Relaxed structures: Ti5MnIr6

In Ti5MnIr6, one Ir atom in 12 (13-fold site) was replaced by Pd or Pt. All runs used one cell of 24 atoms, in which the atoms and the lattice relaxed.

Ti5MnIr6 (Immm), spin-polarized, relaxed in r2SCAN:
{"group": "Immm", "cell": {"a": 4.17, "b": 6.882, "c": 12.345}, "sites": [["Ir", "4h", 0, 0.2753, 0.5], ["Ir", "8l", 0, 0.2351, 0.1681], ["Mn", "2d", 0, 0.5, 0], ["Ti", "2a", 0, 0, 0], ["Ti", "4i", 0, 0, 0.3513], ["Ti", "4j", 0, 0.5, 0.3206]]}

Ti5MnIr6 (Immm), spin-polarized, relaxed in r2SCAN+rVV10:
{"group": "Immm", "cell": {"a": 4.156, "b": 6.865, "c": 12.307}, "sites": [["Ir", "4h", 0, 0.2751, 0.5], ["Ir", "8l", 0, 0.2354, 0.168], ["Mn", "2d", 0, 0.5, 0], ["Ti", "2a", 0, 0, 0], ["Ti", "4i", 0, 0, 0.3513], ["Ti", "4j", 0, 0.5, 0.3206]]}

Ti5MnIr6 (started in Immm), spin-polarized, relaxed in HSE06:
{"group": "C2/m", "cell": {"a": 8.032, "b": 12.337, "c": 4.178, "beta": 121.34}, "sites": [["Ir", "4i", 0.2224, 0, 0.7224], ["Ir", "8j", 0.2312, 0.1693, 0.2312], ["Mn", "2d", 0, 0.5, 0.5], ["Ti", "2a", 0, 0, 0], ["Ti", "4g", 0, 0.3506, 0], ["Ti", "4h", 0, 0.1795, 0.5]]}

Pd substituting for Ir (13-fold site) in Ti5MnIr6 (Immm), 1 in 12, spin-polarized, relaxed in r2SCAN:
24
Lattice="-2.0807 3.4546 -6.1772 2.0807 -3.4546 -6.1772 -4.161 -6.9089 0" pbc="T T T"
Ti -2.079 -3.489 -10.483
Ir -4.16 -5.288 -10.272
Ir -0.007 -1.622 -10.287
Ti -4.162 -3.459 -8.395
Ti 0.001 -3.435 -8.41
Ir -2.081 -1.828 -8.259
Ir -2.073 -5.087 -8.24
Ti -4.163 -6.904 -8.015
Ti -2.075 -10.345 -6.177
Mn -2.094 -6.916 -6.177
Ir -4.162 -5 -6.177
Pd 0 -5.015 -6.177
Ti -2.087 -3.435 -6.177
Ir -4.16 -1.881 -6.177
Ir -0.001 -1.903 -6.177
Mn -2.067 -0.002 -6.177
Ti -4.163 -6.904 -4.339
Ir -2.073 -5.087 -4.114
Ir -2.081 -1.828 -4.095
Ti -4.162 -3.459 -3.959
Ti 0.001 -3.435 -3.944
Ir -4.16 -5.288 -2.083
Ir -0.007 -1.622 -2.068
Ti -2.079 -3.489 -1.871

Pd substituting for Ir (13-fold site) in Ti5MnIr6 (Immm), 1 in 12, spin-polarized, relaxed in PBEsol:
24
Lattice="-2.0366 3.4884 -6.0512 2.0366 -3.4884 -6.0512 -4.0726 -6.9765 0" pbc="T T T"
Ti -2.037 -3.51 -10.384
Ir -4.071 -5.332 -10.085
Ir -0.007 -1.649 -10.101
Ti -4.076 -3.49 -8.273
Ti 0.003 -3.471 -8.295
Ir -2.029 -5.135 -8.056
Ir -2.038 -1.848 -8.069
Ti -4.071 -6.974 -7.748
Ti -2.037 -10.448 -6.051
Mn -2.06 -6.977 -6.051
Ir -4.073 -5.032 -6.051
Pd 0 -5.042 -6.051
Ti -2.036 -3.473 -6.051
Ir -4.073 -1.936 -6.051
Ir 0 -1.943 -6.051
Mn -2.012 -0.004 -6.051
Ti -4.071 -6.974 -4.354
Ir -2.029 -5.135 -4.047
Ir -2.038 -1.848 -4.033
Ti -4.076 -3.49 -3.829
Ti 0.003 -3.471 -3.807
Ir -4.071 -5.332 -2.018
Ir -0.007 -1.649 -2.001
Ti -2.037 -3.51 -1.719

Pd substituting for Ir (13-fold site) in Ti5MnIr6 (Immm), 1 in 12, spin-polarized, relaxed in r2SCAN+rVV10:
24
Lattice="-2.0733 3.4461 -6.1572 2.0733 -3.4461 -6.1572 -4.1463 -6.8921 0" pbc="T T T"
Ti -2.069 -3.479 -10.45
Ir -0.007 -1.62 -10.256
Ir -4.145 -5.273 -10.24
Ti -4.147 -3.45 -8.368
Ti 0.001 -3.428 -8.382
Ir -2.065 -5.078 -8.211
Ir -2.074 -1.822 -8.231
Ti -0.004 0.005 -7.99
Ti -2.068 -10.32 -6.157
Mn -2.086 -6.9 -6.157
Ir -4.147 -4.99 -6.157
Pd 0 -5.005 -6.157
Ti -2.079 -3.428 -6.157
Ir -4.145 -1.876 -6.157
Ir -0.001 -1.897 -6.157
Mn -2.06 -0.002 -6.157
Ti -0.004 0.005 -4.325
Ir -2.065 -5.078 -4.103
Ir -2.074 -1.822 -4.084
Ti -4.147 -3.45 -3.946
Ti 0.001 -3.428 -3.933
Ir -4.145 -5.273 -2.074
Ir -0.007 -1.62 -2.059
Ti -2.069 -3.479 -1.864

Pd substituting for Ir (13-fold site) in Ti5MnIr6 (Immm), 1 in 12, spin-polarized, relaxed in HSE06:
24
Lattice="-2.087 3.4462 -6.1703 2.087 -3.4462 -6.1703 -4.1728 -6.8916 0" pbc="T T T"
Ti -2.09 -3.497 -10.463
Ir -0.002 -1.584 -10.252
Ir -4.169 -5.306 -10.249
Ti -4.176 -3.452 -8.388
Ti 0.003 -3.425 -8.407
Ir -2.084 -5.035 -8.252
Ir -2.09 -1.857 -8.266
Ti -4.169 -6.882 -8.015
Ti -2.083 -10.322 -6.17
Mn -2.1 -6.897 -6.17
Ir -4.173 -4.966 -6.17
Pd 0 -4.996 -6.17
Ti -2.089 -3.424 -6.17
Ir -4.174 -1.898 -6.17
Ir 0.002 -1.91 -6.17
Mn -2.073 -0.001 -6.17
Ti -4.169 -6.882 -4.326
Ir -2.084 -5.035 -4.088
Ir -2.09 -1.857 -4.075
Ti -4.176 -3.452 -3.953
Ti 0.003 -3.425 -3.933
Ir -4.169 -5.306 -2.091
Ir -0.002 -1.584 -2.088
Ti -2.09 -3.497 -1.878

Pt substituting for Ir (13-fold site) in Ti5MnIr6 (Immm), 1 in 12, spin-polarized, relaxed in r2SCAN:
24
Lattice="-2.0799 3.4663 -6.1624 2.0799 -3.4663 -6.1624 -4.1593 -6.9322 0" pbc="T T T"
Ti -2.082 -3.502 -10.471
Ir -0.007 -1.623 -10.261
Ir -4.158 -5.309 -10.242
Ti -4.159 -3.471 -8.381
Ti 0 -3.444 -8.403
Ir -2.073 -5.1 -8.223
Ir -2.081 -1.837 -8.239
Ti -4.157 -6.929 -7.987
Ti -2.071 -10.375 -6.162
Mn -2.086 -6.944 -6.162
Ir -4.16 -5.016 -6.162
Pt 0 -5.026 -6.162
Ti -2.088 -3.444 -6.162
Ir -4.16 -1.902 -6.162
Ir 0.001 -1.906 -6.162
Mn -2.073 -0.005 -6.162
Ti -4.157 -6.929 -4.338
Ir -2.073 -5.1 -4.102
Ir -2.081 -1.837 -4.086
Ti -4.159 -3.471 -3.944
Ti 0 -3.444 -3.922
Ir -4.158 -5.309 -2.082
Ir -0.007 -1.623 -2.064
Ti -2.082 -3.502 -1.854

Pt substituting for Ir (13-fold site) in Ti5MnIr6 (Immm), 1 in 12, spin-polarized, relaxed in PBEsol:
24
Lattice="-2.036 3.4968 -6.0456 2.036 -3.4968 -6.0456 -4.0715 -6.9933 0" pbc="T T T"
Ti -2.038 -3.525 -10.377
Ir -4.07 -5.347 -10.069
Ir -0.008 -1.649 -10.09
Ti -4.073 -3.499 -8.268
Ti 0.001 -3.477 -8.29
Ir -2.037 -1.851 -8.062
Ir -2.028 -5.147 -8.049
Ti -4.069 -6.991 -7.737
Ti -2.031 -10.466 -6.046
Mn -2.051 -7 -6.046
Pt 0 -5.055 -6.046
Ir -4.072 -5.043 -6.046
Ti -2.041 -3.476 -6.046
Ir -4.072 -1.943 -6.046
Ir 0.001 -1.943 -6.046
Mn -2.02 -0.007 -6.046
Ti -4.069 -6.991 -4.354
Ir -2.028 -5.147 -4.042
Ir -2.037 -1.851 -4.029
Ti -4.073 -3.499 -3.824
Ti 0.001 -3.477 -3.801
Ir -4.07 -5.347 -2.022
Ir -0.008 -1.649 -2.002
Ti -2.038 -3.525 -1.714

Pt substituting for Ir (13-fold site) in Ti5MnIr6 (Immm), 1 in 12, spin-polarized, relaxed in r2SCAN+rVV10:
24
Lattice="-2.0724 3.458 -6.143 2.0724 -3.458 -6.143 -4.1444 -6.9158 0" pbc="T T T"
Ti -2.074 -3.492 -10.438
Ir -4.143 -5.294 -10.211
Ir -0.007 -1.621 -10.231
Ti -4.144 -3.463 -8.354
Ti -0.001 -3.437 -8.375
Ir -2.065 -5.091 -8.194
Ir -2.073 -1.83 -8.211
Ti -4.143 -6.913 -7.962
Ti -2.064 -10.35 -6.143
Mn -2.078 -6.928 -6.143
Ir -4.145 -5.006 -6.143
Pt 0 -5.016 -6.143
Ti -2.081 -3.437 -6.143
Ir -4.145 -1.896 -6.143
Ir 0.001 -1.9 -6.143
Mn -2.066 -0.005 -6.143
Ti -4.143 -6.913 -4.324
Ir -2.065 -5.091 -4.092
Ir -2.073 -1.83 -4.075
Ti -4.144 -3.463 -3.932
Ti -0.001 -3.437 -3.911
Ir -4.143 -5.294 -2.075
Ir -0.007 -1.621 -2.055
Ti -2.074 -3.492 -1.848

Pt substituting for Ir (13-fold site) in Ti5MnIr6 (Immm), 1 in 12, spin-polarized, relaxed in HSE06 (doubtful):
24
Lattice="-2.0861 3.456 -6.1561 2.0861 -3.456 -6.1561 -4.1714 -6.9114 0" pbc="T T T"
Ti -2.08 -3.501 -10.454
Ir -4.167 -5.319 -10.221
Ir -0.004 -1.586 -10.23
Ti -4.173 -3.463 -8.376
Ti 0.001 -3.432 -8.394
Ir -2.082 -5.052 -8.231
Ir -2.09 -1.864 -8.247
Ti -0.006 0.006 -7.989
Ti -2.076 -10.347 -6.156
Mn -2.094 -6.92 -6.156
Ir -4.173 -4.983 -6.156
Pt 0.001 -4.997 -6.156
Ti -2.095 -3.433 -6.156
Ir -4.173 -1.914 -6.156
Ir 0.002 -1.916 -6.156
Mn -2.077 -0.005 -6.156
Ti -0.006 0.006 -4.323
Ir -2.082 -5.052 -4.082
Ir -2.09 -1.864 -4.065
Ti -4.173 -3.463 -3.936
Ti 0.001 -3.432 -3.919
Ir -4.167 -5.319 -2.092
Ir -0.004 -1.586 -2.082
Ti -2.08 -3.501 -1.858
